Relaxed crystal structures

La8Ir3Si3 (R3), relaxed in PBE:
{"group": "R3", "cell": {"a": 12.792, "c": 8.113}, "sites": [["La", "3a", 0, 0, 0.12], ["La", "3a", 0, 0, 0.6038], ["La", "9b", 0.8701, 0.2485, 0.6088], ["La", "9b", 0.0363, 0.5875, 0.4626], ["Ir", "9b", 0.8383, 0.0488, 0.4022], ["Si", "9b", 0.1668, 0.4568, 0.5716]]}

Na3Ir4Si4 (I-43m), relaxed in PBE:
{"group": "I-43m", "cell": {"a": 7.404}, "sites": [["Na", "6b", 0, 0.5, 0.5], ["Ir", "8c", 0.1394, 0.1394, 0.1394], ["Si", "8c", 0.3191, 0.3191, 0.3191]]}

La3IrSi (Pmc21), relaxed in PBE:
{"group": "Pmc2_1", "cell": {"a": 4.47, "b": 7.934, "c": 7.664}, "sites": [["La", "2a", 0, 0.7303, 0], ["La", "2b", 0.5, 0.4068, 0.1402], ["La", "2b", 0.5, 0.0803, 0.8139], ["Ir", "2a", 0, 0.6335, 0.3618], ["Si", "2a", 0, 0.8742, 0.5926]]}

Ca3IrSi (Pmc21), relaxed in PBE:
{"group": "Pmc2_1", "cell": {"a": 4.606, "b": 7.459, "c": 7.484}, "sites": [["Ca", "2a", 0, 0.7523, 0], ["Ca", "2b", 0.5, 0.4296, 0.1623], ["Ca", "2b", 0.5, 0.0921, 0.8248], ["Ir", "2a", 0, 0.6288, 0.3809], ["Si", "2a", 0, 0.8467, 0.602]]}

La2IrSi (Pmc21), relaxed in r2SCAN:
{"group": "Pmc2_1", "cell": {"a": 4.278, "b": 5.66, "c": 8.307}, "sites": [["La", "2a", 0, 0.8408, 0.18], ["La", "2b", 0.5, 0.643, 0.824], ["Ir", "2a", 0, 0.3549, 0.0372], ["Si", "2b", 0.5, 0.1518, 0.9773]]}

La2IrSi (Pmn21), relaxed in r2SCAN:
{"group": "Pmn2_1", "cell": {"a": 4.366, "b": 8.393, "c": 5.516}, "sites": [["La", "2a", 0, 0.9201, 0.095], ["La", "2a", 0, 0.4273, 0.4363], ["Ir", "2a", 0, 0.784, 0.6146], ["Si", "2a", 0, 0.2741, 0.9395]]}

La2IrSi (Cmc21), relaxed in r2SCAN:
{"group": "Cmc2_1", "cell": {"a": 4.509, "b": 12.827, "c": 6.859}, "sites": [["La", "4a", 0, 0.4355, 0.2609], ["La", "4a", 0, 0.7218, 0.25], ["Ir", "4a", 0, 0.1032, 0.073], ["Si", "4a", 0, 0.0752, 0.4294]]}

La2IrSi (I41md), relaxed in r2SCAN:
{"group": "I4_1md", "cell": {"a": 4.395, "c": 20.923}, "sites": [["La", "4a", 0, 0, 0.854], ["La", "4a", 0, 0, 0.4613], ["Ir", "4a", 0, 0, 0.0031], ["Si", "4a", 0, 0, 0.3111]]}
